Relaxed structures from a DFT study of SiMe3(OEt) adsorbed on bare RuO2(110)

They can include metastable forms and reference structures, such as a clean host or a free molecule. Learned potentials proposed many of the starting structures, and made any amorphous part.

A slab (C5H14O73Ru36Si, net moment 10.3 μB), relaxed in r2SCAN+rVV10 with the first 36 atoms held:
129
Lattice="11.253 0 0 -4.1649 10.4539 0 0 0 33" pbc="T T F"
O 0 0 5
O 8.683 1.742 5
O 6.114 3.484 5
O 3.544 5.227 5
O 0.975 6.969 5
O -1.594 8.711 5
O 2.367 0.725 6.229
Ru 4.341 0.871 6.229
Ru 9.967 0.871 6.229
O 6.316 1.017 6.229
O -0.202 2.467 6.229
Ru 1.772 2.613 6.229
Ru 7.398 2.613 6.229
O 3.747 2.759 6.229
O 8.481 4.21 6.229
Ru -0.797 4.356 6.229
Ru 4.829 4.356 6.229
O 1.177 4.501 6.229
O 5.911 5.952 6.229
Ru 2.26 6.098 6.229
Ru 7.886 6.098 6.229
O -1.392 6.244 6.229
O 3.342 7.694 6.229
Ru -0.31 7.84 6.229
Ru 5.316 7.84 6.229
O 7.29 7.986 6.229
O 0.773 9.436 6.229
Ru -2.879 9.582 6.229
Ru 2.747 9.582 6.229
O 4.721 9.728 6.229
O 0 0 7.457
O 8.683 1.742 7.457
O 6.114 3.484 7.457
O 3.544 5.227 7.457
O 0.975 6.969 7.457
O -1.594 8.711 7.457
O 4.342 0.87 8.101
O 1.771 2.613 8.098
O -0.798 4.355 8.1
O 7.88 6.101 8.107
O 5.315 7.839 8.114
O 2.751 9.578 8.107
Ru 3.056 1.742 9.32
Ru 0.488 3.484 9.321
Ru 9.166 5.229 9.324
Ru 6.596 6.972 9.344
Ru 4.034 8.709 9.346
Ru 1.467 10.449 9.327
Ru 0 0.001 9.412
O 1.975 0.146 9.376
O 6.71 1.595 9.375
Ru 8.683 1.742 9.413
O -0.595 1.889 9.376
O 4.139 3.338 9.375
Ru 6.113 3.483 9.411
O 8.087 3.63 9.377
O 1.569 5.08 9.375
Ru 3.543 5.226 9.412
O 5.517 5.373 9.384
O -1.001 6.823 9.375
Ru 0.973 6.968 9.414
O 2.949 7.114 9.384
O 7.683 8.566 9.381
Ru -1.595 8.711 9.413
O 0.38 8.856 9.377
O 5.114 10.307 9.38
O 4.34 0.871 10.553
O 1.772 2.614 10.566
O -0.797 4.357 10.557
O 7.895 6.095 10.568
O 5.316 7.845 10.604
O 2.743 9.585 10.576
O 0.006 0.013 11.337
O 8.682 1.739 11.339
O 6.112 3.478 11.337
O 3.53 5.212 11.338
O 0.969 6.965 11.341
O -1.595 8.71 11.34
Ru 4.333 0.874 12.401
Ru 1.768 2.614 12.416
Ru -0.795 4.352 12.406
Ru 7.885 6.099 12.431
Ru 2.745 9.584 12.444
O 5.92 5.955 12.549
Ru 5.318 7.828 12.497
O 7.28 7.976 12.549
O 2.375 0.743 12.623
Ru 9.964 0.862 12.647
O 6.288 1.012 12.586
O -0.194 2.484 12.625
O 3.731 2.74 12.624
O 8.504 4.215 12.589
Ru 4.829 4.354 12.637
O 1.162 4.485 12.631
Ru 2.261 6.104 12.648
O -1.395 6.221 12.613
O 3.352 7.702 12.561
O 0.766 9.464 12.582
Ru -2.886 9.577 12.644
O 4.721 9.706 12.569
Ru 7.398 2.612 12.65
Ru -0.312 7.842 12.655
O 8.672 1.726 13.778
O 6.125 3.501 13.773
O 3.549 5.234 13.768
O 0.99 6.995 13.782
O -1.602 8.707 13.776
O 7.078 10.44 13.771
H 7.706 5.654 14.396
H 2.306 8.856 14.446
H 3.435 10.369 14.448
O 5.325 7.693 14.715
H 7.969 7.43 14.817
C 2.994 9.525 14.995
H 5.493 5.671 15.14
C 7.504 6.489 15.106
C 6.019 6.592 15.39
Si 4.29 8.487 15.836
H 2.355 9.99 15.753
H 8.025 6.13 15.997
H 2.951 6.448 16.096
H 5.903 10.282 16.198
H 5.902 6.76 16.463
C 3.356 7.189 16.79
C 5.396 9.571 16.856
H 2.509 7.664 17.292
H 6.162 9.007 17.392
H 3.938 6.666 17.549
H 4.819 10.135 17.593

A slab (C5H14O73Ru36Si, net moment 10.3 μB), relaxed in r2SCAN+rVV10 with the first 36 atoms held:
129
Lattice="11.253 0 0 -4.1649 10.4539 0 0 0 33" pbc="T T F"
O 0 0 5
O 8.683 1.742 5
O 6.114 3.484 5
O 3.544 5.227 5
O 0.975 6.969 5
O -1.594 8.711 5
O 2.367 0.725 6.229
Ru 4.341 0.871 6.229
Ru 9.967 0.871 6.229
O 6.316 1.017 6.229
O -0.202 2.467 6.229
Ru 1.772 2.613 6.229
Ru 7.398 2.613 6.229
O 3.747 2.759 6.229
O 8.481 4.21 6.229
Ru -0.797 4.356 6.229
Ru 4.829 4.356 6.229
O 1.177 4.501 6.229
O 5.911 5.952 6.229
Ru 2.26 6.098 6.229
Ru 7.886 6.098 6.229
O -1.392 6.244 6.229
O 3.342 7.694 6.229
Ru -0.31 7.84 6.229
Ru 5.316 7.84 6.229
O 7.29 7.986 6.229
O 0.773 9.436 6.229
Ru -2.879 9.582 6.229
Ru 2.747 9.582 6.229
O 4.721 9.728 6.229
O 0 0 7.457
O 8.683 1.742 7.457
O 6.114 3.484 7.457
O 3.544 5.227 7.457
O 0.975 6.969 7.457
O -1.594 8.711 7.457
O 4.346 0.866 8.106
O 1.772 2.613 8.1
O -0.798 4.354 8.098
O 7.885 6.098 8.101
O 5.31 7.842 8.107
O 2.746 9.58 8.114
Ru 3.06 1.738 9.324
Ru 0.487 3.484 9.321
Ru -2.082 5.225 9.32
Ru 6.594 6.972 9.327
Ru 4.028 8.713 9.346
Ru 1.466 10.45 9.344
O 1.974 0.144 9.377
O 6.71 1.595 9.381
Ru 8.684 1.742 9.412
O -0.595 1.887 9.376
O 4.139 3.337 9.374
Ru 6.113 3.483 9.413
O 8.088 3.63 9.377
O 1.569 5.079 9.375
Ru 3.543 5.224 9.414
O 5.517 5.372 9.377
O -1.001 6.822 9.375
Ru 0.974 6.966 9.412
O 2.948 7.114 9.384
O 7.681 8.565 9.374
Ru -1.597 8.71 9.411
O 0.38 8.855 9.384
O 5.113 10.307 9.38
Ru 7.087 10.453 9.412
O 4.335 0.879 10.568
O 1.773 2.614 10.557
O -0.797 4.354 10.566
O 7.886 6.096 10.553
O 5.319 7.837 10.577
O 2.751 9.583 10.604
O 8.692 1.752 11.337
O 6.11 3.483 11.34
O 3.542 5.218 11.341
O 0.964 6.949 11.338
O -1.602 8.706 11.337
O 7.085 10.45 11.339
Ru 4.342 0.868 12.431
Ru 1.767 2.613 12.406
Ru -0.797 4.351 12.416
Ru 7.891 6.089 12.402
Ru 5.316 7.838 12.444
O 6.309 1.002 12.548
O 0.771 9.444 12.546
Ru 2.733 9.579 12.496
O 2.361 0.747 12.587
Ru 9.96 0.862 12.647
O -0.191 2.48 12.625
Ru 7.394 2.604 12.644
O 3.724 2.746 12.613
O 8.493 4.221 12.624
O 1.165 4.48 12.632
O 5.937 5.955 12.583
Ru 2.263 6.1 12.648
O -1.406 6.221 12.624
O 3.344 7.705 12.561
Ru -0.313 7.838 12.637
O 7.295 7.957 12.587
Ru -2.882 9.579 12.65
O 4.699 9.719 12.569
Ru 4.83 4.353 12.656
O 8.673 1.726 13.771
O 6.11 3.474 13.776
O 3.561 5.249 13.782
O 0.979 6.975 13.768
O -1.585 8.727 13.772
O 7.076 10.436 13.778
H 3.979 0.517 14.387
H 4.797 7.164 14.446
H 5.791 8.769 14.45
O 2.602 9.538 14.713
H 5.525 1.436 14.802
C 5.166 8.049 14.996
C 4.829 0.652 15.093
H 0.666 8.936 15.144
C 1.321 9.772 15.387
H 5.831 7.625 15.755
Si 3.723 8.874 15.834
H 4.3 1.006 15.982
H 2.31 6.888 16.099
H 8.96 0.585 16.187
H 1.522 9.737 16.46
C 2.861 7.53 16.792
C 4.325 10.306 16.848
H 3.613 6.909 17.287
H 7.686 0.355 17.389
H 2.168 7.883 17.557
H 5.066 9.977 17.581

A slab (C5H14O73Ru36Si, net moment 10.2 μB), relaxed in r2SCAN+rVV10 with the first 36 atoms held:
129
Lattice="11.253 0 0 -4.1649 10.4539 0 0 0 33" pbc="T T F"
O 0 0 5
O 8.683 1.742 5
O 6.114 3.484 5
O 3.544 5.227 5
O 0.975 6.969 5
O -1.594 8.711 5
O 2.367 0.725 6.229
Ru 4.341 0.871 6.229
Ru 9.967 0.871 6.229
O 6.316 1.017 6.229
O -0.202 2.467 6.229
Ru 1.772 2.613 6.229
Ru 7.398 2.613 6.229
O 3.747 2.759 6.229
O 8.481 4.21 6.229
Ru -0.797 4.356 6.229
Ru 4.829 4.356 6.229
O 1.177 4.501 6.229
O 5.911 5.952 6.229
Ru 2.26 6.098 6.229
Ru 7.886 6.098 6.229
O -1.392 6.244 6.229
O 3.342 7.694 6.229
Ru -0.31 7.84 6.229
Ru 5.316 7.84 6.229
O 7.29 7.986 6.229
O 0.773 9.436 6.229
Ru -2.879 9.582 6.229
Ru 2.747 9.582 6.229
O 4.721 9.728 6.229
O 0 0 7.457
O 8.683 1.742 7.457
O 6.114 3.484 7.457
O 3.544 5.227 7.457
O 0.975 6.969 7.457
O -1.594 8.711 7.457
O 4.345 0.871 8.111
O 1.779 2.612 8.103
O -0.797 4.36 8.098
O 7.889 6.1 8.099
O 5.317 7.843 8.101
O 2.743 9.589 8.108
Ru 5.623 0.003 9.349
Ru 3.069 1.738 9.34
Ru 0.488 3.485 9.317
Ru -2.08 5.229 9.324
Ru 6.604 6.971 9.319
Ru 4.026 8.717 9.327
Ru 0.001 0.003 9.412
O 1.977 0.147 9.379
O 6.709 1.599 9.387
Ru 8.685 1.744 9.414
O -0.595 1.89 9.371
O 4.144 3.34 9.383
Ru 6.117 3.488 9.412
O 8.091 3.633 9.375
O 1.571 5.082 9.377
Ru 3.546 5.229 9.411
O 5.52 5.376 9.373
O -0.999 6.825 9.383
Ru 0.976 6.97 9.415
O 2.949 7.117 9.373
O 7.684 8.568 9.378
Ru -1.594 8.713 9.415
O 0.38 8.859 9.383
O 5.114 10.31 9.379
O 1.768 2.614 10.548
O 4.335 0.866 10.611
O -0.797 4.355 10.564
O 7.887 6.098 10.566
O 5.319 7.841 10.553
O 2.749 9.58 10.577
O 0.005 0.011 11.34
O 8.695 1.752 11.341
O 6.13 3.507 11.336
O 3.548 5.238 11.337
O 0.982 6.972 11.342
O -1.599 8.716 11.341
Ru 1.768 2.625 12.394
Ru -0.798 4.36 12.415
Ru 7.894 6.102 12.417
Ru 5.329 7.84 12.401
Ru 2.751 9.585 12.445
Ru 4.343 0.883 12.508
O 6.307 1.012 12.548
O 3.736 2.761 12.522
O 2.366 0.763 12.614
O -0.191 2.491 12.629
Ru 7.395 2.612 12.645
O 8.496 4.231 12.634
Ru 4.83 4.36 12.643
O 1.165 4.492 12.615
O 5.932 5.975 12.631
O -1.398 6.231 12.617
O 3.375 7.703 12.585
Ru -0.303 7.851 12.642
O 7.286 7.972 12.611
O 0.778 9.459 12.581
O 4.727 9.706 12.577
Ru 9.97 0.869 12.658
Ru 2.27 6.103 12.657
Ru -2.879 9.595 12.654
O 8.67 1.723 13.777
O 6.098 3.471 13.767
O 3.543 5.216 13.778
O 0.994 6.989 13.776
O -1.597 8.722 13.766
O 7.08 10.448 13.783
H 2.244 8.865 14.408
H 7.344 0.05 14.481
H 3.145 2.601 14.555
O 4.346 0.943 14.736
C 2.584 9.736 14.996
H 1.733 0.639 15.388
C 3.462 1.933 15.353
H 3.264 9.3 15.735
H -0.605 8.708 15.823
Si 5.27 0.024 15.854
H 4.068 2.546 16.022
C 2.274 1.315 16.051
H 1.593 2.116 16.348
C 0.1 9.087 16.565
H 6.406 2.053 16.687
H 0.769 8.266 16.836
H 2.558 0.771 16.952
C 5.902 1.2 17.149
H -0.458 9.374 17.457
H 6.636 0.674 17.766
H 5.126 1.575 17.818

A slab (C5H14O73Ru36Si, net moment 10.2 μB), relaxed in r2SCAN+rVV10 with the first 36 atoms held:
129
Lattice="11.253 0 0 -4.1649 10.4539 0 0 0 33" pbc="T T F"
O 0 0 5
O 8.683 1.742 5
O 6.114 3.484 5
O 3.544 5.227 5
O 0.975 6.969 5
O -1.594 8.711 5
O 2.367 0.725 6.229
Ru 4.341 0.871 6.229
Ru 9.967 0.871 6.229
O 6.316 1.017 6.229
O -0.202 2.467 6.229
Ru 1.772 2.613 6.229
Ru 7.398 2.613 6.229
O 3.747 2.759 6.229
O 8.481 4.21 6.229
Ru -0.797 4.356 6.229
Ru 4.829 4.356 6.229
O 1.177 4.501 6.229
O 5.911 5.952 6.229
Ru 2.26 6.098 6.229
Ru 7.886 6.098 6.229
O -1.392 6.244 6.229
O 3.342 7.694 6.229
Ru -0.31 7.84 6.229
Ru 5.316 7.84 6.229
O 7.29 7.986 6.229
O 0.773 9.436 6.229
Ru -2.879 9.582 6.229
Ru 2.747 9.582 6.229
O 4.721 9.728 6.229
O 0 0 7.457
O 8.683 1.742 7.457
O 6.114 3.484 7.457
O 3.544 5.227 7.457
O 0.975 6.969 7.457
O -1.594 8.711 7.457
O 4.342 0.87 8.099
O 1.77 2.614 8.102
O -0.8 4.357 8.109
O 7.889 6.095 8.109
O 5.318 7.839 8.102
O 2.745 9.583 8.099
Ru 5.626 -0.001 9.325
Ru 3.058 1.741 9.32
Ru 0.482 3.488 9.332
Ru -2.082 5.227 9.346
Ru 6.607 6.965 9.331
Ru 4.031 8.712 9.32
Ru 0 0 9.413
O 1.974 0.146 9.376
O 6.709 1.595 9.38
Ru 8.684 1.741 9.415
O -0.596 1.888 9.379
O 4.139 3.338 9.375
Ru 6.113 3.484 9.415
O 8.088 3.63 9.385
O 1.57 5.081 9.377
Ru 3.544 5.226 9.413
O 5.519 5.372 9.379
O -0.999 6.823 9.384
Ru 0.976 6.968 9.414
O 2.95 7.115 9.376
O 7.684 8.565 9.377
Ru -1.595 8.712 9.414
O 0.38 8.857 9.381
O 5.114 10.307 9.375
O 4.342 0.87 10.566
O 1.775 2.612 10.557
O -0.792 4.354 10.586
O 7.883 6.103 10.585
O 5.315 7.842 10.555
O 2.746 9.583 10.566
O 8.684 1.731 11.34
O 6.104 3.48 11.339
O 3.543 5.224 11.34
O 0.983 6.968 11.339
O -1.599 8.719 11.339
O 7.087 10.453 11.341
Ru 4.344 0.868 12.417
Ru 1.782 2.606 12.406
Ru 5.305 7.847 12.404
Ru 2.743 9.584 12.417
O 8.49 4.222 12.547
Ru -0.791 4.349 12.464
Ru 7.877 6.101 12.463
O 2.383 0.738 12.623
O 6.305 1 12.625
O -0.172 2.471 12.586
Ru 7.403 2.619 12.64
O 3.74 2.738 12.625
O 1.184 4.47 12.591
O 5.902 5.981 12.581
O -1.403 6.229 12.554
O 3.348 7.713 12.621
Ru -0.315 7.832 12.635
O 7.259 7.981 12.589
O 0.782 9.451 12.619
O 4.704 9.714 12.625
Ru 9.975 0.872 12.66
Ru 4.827 4.362 12.658
Ru 2.262 6.088 12.659
Ru -2.889 9.58 12.659
O 0 -0.001 13.784
O 8.699 1.764 13.772
O 6.129 3.507 13.771
O 3.545 5.227 13.783
O 0.964 6.948 13.768
O -1.61 8.691 13.768
H -1.403 3.651 14.49
H -0.369 5.213 14.541
H 7.451 5.26 14.464
H 8.504 6.814 14.53
C -0.854 4.394 15.095
C 7.915 6.057 15.072
H -0.062 3.848 15.611
H 7.096 6.582 15.568
H -0.435 7.295 15.827
Si 9.101 5.158 16.228
H -2.474 8.603 16.443
H 7.756 3.134 16.504
H -1.007 9.505 16.812
C -0.75 7.377 16.875
C -1.587 8.619 17.078
C 8.22 3.849 17.189
O -1.468 6.204 17.282
H 0.158 7.418 17.483
H 8.91 3.304 17.836
H 7.437 4.28 17.815
H -1.9 8.703 18.12

A slab (C5H14O73Ru36Si, net moment 9.2 μB), relaxed in r2SCAN+rVV10 with the first 36 atoms held:
129
Lattice="11.253 0 0 -4.1649 10.4539 0 0 0 33" pbc="T T F"
O 0 0 5
O 8.683 1.742 5
O 6.114 3.484 5
O 3.544 5.227 5
O 0.975 6.969 5
O -1.594 8.711 5
O 2.367 0.725 6.229
Ru 4.341 0.871 6.229
Ru 9.967 0.871 6.229
O 6.316 1.017 6.229
O -0.202 2.467 6.229
Ru 1.772 2.613 6.229
Ru 7.398 2.613 6.229
O 3.747 2.759 6.229
O 8.481 4.21 6.229
Ru -0.797 4.356 6.229
Ru 4.829 4.356 6.229
O 1.177 4.501 6.229
O 5.911 5.952 6.229
Ru 2.26 6.098 6.229
Ru 7.886 6.098 6.229
O -1.392 6.244 6.229
O 3.342 7.694 6.229
Ru -0.31 7.84 6.229
Ru 5.316 7.84 6.229
O 7.29 7.986 6.229
O 0.773 9.436 6.229
Ru -2.879 9.582 6.229
Ru 2.747 9.582 6.229
O 4.721 9.728 6.229
O 0 0 7.457
O 8.683 1.742 7.457
O 6.114 3.484 7.457
O 3.544 5.227 7.457
O 0.975 6.969 7.457
O -1.594 8.711 7.457
O 4.331 0.869 8.106
O 1.77 2.61 8.107
O -0.795 4.346 8.107
O 7.888 6.095 8.1
O 5.316 7.838 8.099
O 2.744 9.584 8.099
Ru 5.622 -0.001 9.322
Ru 3.045 1.747 9.343
Ru 0.495 3.474 9.343
Ru -2.081 5.223 9.323
Ru 6.602 6.966 9.323
Ru 4.029 8.711 9.322
O 1.969 0.146 9.398
O 6.708 1.593 9.373
Ru 8.686 1.736 9.403
O -0.592 1.882 9.397
O 4.136 3.338 9.377
Ru 6.114 3.48 9.409
O 8.088 3.627 9.381
O 1.569 5.078 9.375
Ru 3.542 5.225 9.412
O 5.517 5.37 9.379
O -1.002 6.821 9.375
Ru 0.97 6.967 9.411
O 2.946 7.114 9.377
O 7.681 8.563 9.386
Ru -1.601 8.711 9.407
O 0.377 8.855 9.383
O 5.115 10.303 9.385
Ru 7.087 10.449 9.438
O 5.318 7.841 10.548
O 4.337 0.87 10.561
O 1.776 2.622 10.612
O -0.795 4.352 10.564
O 7.888 6.098 10.563
O 2.746 9.584 10.561
O 8.654 1.739 11.341
O 6.106 3.472 11.332
O 3.532 5.221 11.339
O 0.966 6.952 11.337
O -1.586 8.683 11.35
O 7.085 10.443 11.378
Ru 4.337 0.858 12.413
Ru -0.805 4.346 12.416
Ru 7.885 6.087 12.415
Ru 5.302 7.826 12.397
Ru 2.737 9.579 12.413
Ru 1.756 2.585 12.498
O 2.379 0.694 12.584
Ru 9.902 0.909 12.572
O 6.288 0.994 12.63
O -0.234 2.466 12.581
O 3.732 2.726 12.606
O 8.485 4.222 12.623
Ru 4.827 4.346 12.62
O 1.15 4.471 12.638
O 5.919 5.962 12.584
Ru 2.247 6.093 12.639
O -1.404 6.209 12.637
O 3.346 7.709 12.591
O 7.287 7.97 12.607
O 0.785 9.443 12.629
Ru -2.819 9.531 12.585
O 4.709 9.72 12.595
Ru 7.37 2.619 12.691
Ru -0.292 7.812 12.7
O 3.556 5.25 13.742
O 8.61 1.761 13.811
O 6.118 3.489 13.803
O 0.979 6.964 13.82
O -1.541 8.658 13.816
O 0.015 0.057 14.304
H 6.407 8.574 14.574
O 1.581 2.316 14.691
H 4.209 2.918 15.013
H 2.072 4.278 15.049
C 6.28 9.544 15.049
H 5.247 9.882 15.027
Si 0.724 1.117 15.473
C 2.172 3.337 15.584
H 9.776 2.147 15.668
H -1.472 10.166 15.812
C 3.612 3.048 15.912
H 6.635 9.461 16.075
C -0.703 1.856 16.387
H 4.021 3.913 16.439
C 1.906 0.099 16.465
H 3.731 2.171 16.549
H 1.557 3.382 16.487
H -0.413 2.736 16.961
H -2.727 9.697 16.951
H 10.106 1.146 17.087
H 2.359 0.707 17.25

A slab (C5H14O73Ru36Si, net moment 5.5 μB), relaxed in rev-vdW-DF2 with the first 36 atoms held:
129
Lattice="11.316 0 0 -4.1882 10.5124 0 0 0 33.1848" pbc="T T F"
O 0 0 5.028
O 8.732 1.752 5.028
O 6.148 3.503 5.028
O 3.564 5.256 5.028
O 0.981 7.008 5.028
O -1.603 8.76 5.028
O 2.38 0.729 6.264
Ru 4.365 0.876 6.264
Ru 10.023 0.876 6.264
O 6.351 1.023 6.264
O -0.203 2.481 6.264
Ru 1.782 2.628 6.264
Ru 7.439 2.628 6.264
O 3.768 2.775 6.264
O 8.528 4.234 6.264
Ru -0.802 4.38 6.264
Ru 4.856 4.38 6.264
O 1.184 4.526 6.264
O 5.944 5.985 6.264
Ru 2.273 6.132 6.264
Ru 7.93 6.132 6.264
O -1.4 6.279 6.264
O 3.361 7.737 6.264
Ru -0.312 7.884 6.264
Ru 5.346 7.884 6.264
O 7.331 8.031 6.264
O 0.777 9.489 6.264
Ru -2.895 9.636 6.264
Ru 2.762 9.636 6.264
O 4.747 9.783 6.264
O 0 0 7.499
O 8.732 1.752 7.499
O 6.148 3.503 7.499
O 3.564 5.256 7.499
O 0.981 7.008 7.499
O -1.603 8.76 7.499
O 4.37 0.871 8.162
O 1.782 2.627 8.157
O -0.802 4.379 8.155
O 7.929 6.132 8.157
O 5.34 7.886 8.163
O 2.762 9.635 8.17
O 1.98 0.138 9.427
O 6.752 1.612 9.43
Ru 3.077 1.749 9.371
O -0.603 1.891 9.427
O 4.168 3.364 9.425
Ru 0.489 3.504 9.369
O 8.128 3.643 9.428
O 1.584 5.116 9.426
Ru -2.093 5.255 9.368
O 5.543 5.394 9.428
O -1.001 6.868 9.426
Ru 6.633 7.011 9.372
O 2.96 7.147 9.433
O 7.73 8.621 9.424
Ru 4.051 8.762 9.389
O 0.377 8.899 9.433
O 5.147 10.373 9.429
Ru 1.474 10.509 9.387
Ru 0 -0.001 9.454
Ru 8.733 1.752 9.454
Ru 6.148 3.503 9.455
Ru 3.564 5.255 9.456
Ru 0.98 7.006 9.454
Ru -1.605 8.759 9.454
O 4.359 0.883 10.603
O 1.782 2.629 10.591
O -0.801 4.379 10.6
O 7.931 6.13 10.588
O 5.349 7.881 10.609
O 2.767 9.638 10.636
O 8.737 1.757 11.385
O 6.145 3.501 11.388
O 3.564 5.25 11.39
O 0.973 6.993 11.385
O -1.61 8.756 11.386
O 7.123 10.507 11.387
Ru 4.369 0.872 12.492
Ru 1.779 2.625 12.464
Ru -0.802 4.374 12.476
Ru 7.93 6.125 12.46
Ru 5.344 7.883 12.5
Ru 2.747 9.63 12.547
O 2.381 0.752 12.608
O 6.344 1.001 12.581
O -0.189 2.496 12.624
O 3.746 2.757 12.626
O 8.542 4.25 12.624
O 1.17 4.5 12.633
O 5.968 5.995 12.603
O -1.419 6.251 12.626
O 3.363 7.754 12.586
O 7.329 8.001 12.606
O 0.779 9.499 12.576
O 4.721 9.769 12.597
Ru 10.016 0.866 12.684
Ru 7.436 2.619 12.683
Ru 4.856 4.378 12.694
Ru 2.274 6.133 12.686
Ru -0.317 7.88 12.676
Ru -2.897 9.633 12.689
O 8.728 1.745 13.795
O 6.148 3.498 13.801
O 3.582 5.283 13.809
O 0.979 7.009 13.794
O -1.592 8.775 13.801
O 7.117 10.497 13.805
H 4.036 0.571 14.436
H 4.834 7.249 14.476
H 5.834 8.871 14.519
O 2.617 9.587 14.777
H 5.608 1.454 14.897
C 5.21 8.129 15.053
C 4.888 0.672 15.165
H 0.653 9.005 15.169
C 1.326 9.828 15.442
H 5.88 7.678 15.804
Si 3.754 8.932 15.909
H 4.343 1.022 16.058
H 2.383 6.896 16.175
H 8.959 0.629 16.259
H 1.51 9.762 16.525
C 2.905 7.57 16.873
C 4.334 10.383 16.927
H 3.671 6.978 17.397
H 7.705 0.344 17.493
H 2.183 7.919 17.624
H 5.104 10.07 17.649

A slab (C5H14O73Ru36Si, net moment 7.9 μB), relaxed in vdW-DF2 with the first 36 atoms held:
129
Lattice="11.6063 0 0 -4.2956 10.7821 0 0 0 34.0362" pbc="T T F"
O 0 0 5.157
O 8.956 1.797 5.157
O 6.306 3.593 5.157
O 3.655 5.391 5.157
O 1.006 7.188 5.157
O -1.644 8.985 5.157
O 2.441 0.748 6.425
Ru 4.477 0.898 6.425
Ru 10.28 0.898 6.425
O 6.514 1.049 6.425
O -0.208 2.545 6.425
Ru 1.828 2.695 6.425
Ru 7.63 2.695 6.425
O 3.865 2.846 6.425
O 8.747 4.342 6.425
Ru -0.822 4.493 6.425
Ru 4.981 4.493 6.425
O 1.214 4.642 6.425
O 6.097 6.139 6.425
Ru 2.331 6.29 6.425
Ru 8.134 6.29 6.425
O -1.436 6.44 6.425
O 3.447 7.936 6.425
Ru -0.32 8.086 6.425
Ru 5.483 8.086 6.425
O 7.519 8.237 6.425
O 0.797 9.732 6.425
Ru -2.969 9.883 6.425
Ru 2.833 9.883 6.425
O 4.869 10.034 6.425
O 0 0 7.691
O 8.956 1.797 7.691
O 6.306 3.593 7.691
O 3.655 5.391 7.691
O 1.006 7.188 7.691
O -1.644 8.985 7.691
O 4.483 0.892 8.37
O 1.826 2.695 8.366
O -0.822 4.491 8.366
O 8.132 6.289 8.367
O 5.476 8.09 8.374
O 2.834 9.882 8.382
Ru 3.152 1.795 9.611
Ru 0.502 3.593 9.618
Ru -2.147 5.389 9.614
Ru 6.803 7.19 9.616
Ru 4.151 8.989 9.641
Ru 1.517 10.774 9.636
O 2.032 0.145 9.668
O 6.924 1.649 9.675
Ru 8.956 1.797 9.699
O -0.617 1.942 9.673
O 4.272 3.446 9.667
Ru 6.305 3.592 9.698
O 8.338 3.739 9.671
O 1.622 5.243 9.67
Ru 3.655 5.389 9.699
O 5.688 5.536 9.67
O -1.029 7.041 9.669
Ru 1.004 7.186 9.697
O 3.037 7.334 9.678
O 7.926 8.838 9.667
Ru -1.646 8.984 9.697
O 0.389 9.128 9.677
O 5.276 10.636 9.677
Ru 7.31 10.781 9.699
O 4.474 0.898 10.87
O 1.827 2.694 10.883
O -0.822 4.491 10.882
O 8.135 6.288 10.874
O 5.486 8.085 10.888
O 2.834 9.887 10.94
O 8.956 1.8 11.678
O 6.303 3.59 11.677
O 3.656 5.385 11.678
O 0.998 7.178 11.674
O -1.651 8.983 11.675
O 7.311 10.778 11.679
Ru 4.474 0.903 12.779
Ru 1.825 2.694 12.802
Ru -0.823 4.487 12.8
Ru 8.135 6.285 12.791
Ru 5.482 8.085 12.809
O 6.49 1.031 12.947
O 6.122 6.153 12.944
O 3.457 7.949 12.938
O 0.792 9.759 12.937
Ru 2.822 9.877 12.909
O 2.457 0.772 12.97
Ru 10.276 0.891 13.02
O -0.196 2.564 12.969
Ru 7.625 2.691 13.023
O 3.847 2.825 12.97
O 8.764 4.363 12.967
Ru 4.984 4.494 13.034
O 1.198 4.617 12.972
Ru 2.333 6.29 13.017
O -1.455 6.411 12.967
Ru -0.327 8.084 13.013
O 7.513 8.207 12.954
Ru -2.971 9.88 13.036
O 4.851 10.014 12.953
O 8.946 1.787 14.147
O 1.004 7.191 14.138
O 6.311 3.607 14.161
O 3.665 5.401 14.164
O -1.647 8.984 14.163
O -4.292 10.781 14.162
H 5.101 7.552 14.919
H 5.929 9.19 15.13
H 5.535 1.459 15.186
H 0.621 9.777 15.28
O 2.714 9.775 15.272
C 5.35 8.39 15.593
C 1.41 10.174 15.909
C 5.581 0.898 16.119
H 2.501 6.865 16.373
H 5.998 7.936 16.352
Si 3.773 9.002 16.418
H 4.662 1.092 16.68
H 6.423 1.301 16.684
H 1.343 9.66 16.868
H 8.996 0.381 17.224
C 2.9 7.507 17.162
H 3.627 6.921 17.733
C 4.242 10.295 17.706
H 2.083 7.765 17.838
H 3.386 10.64 18.291
H 4.971 9.873 18.406
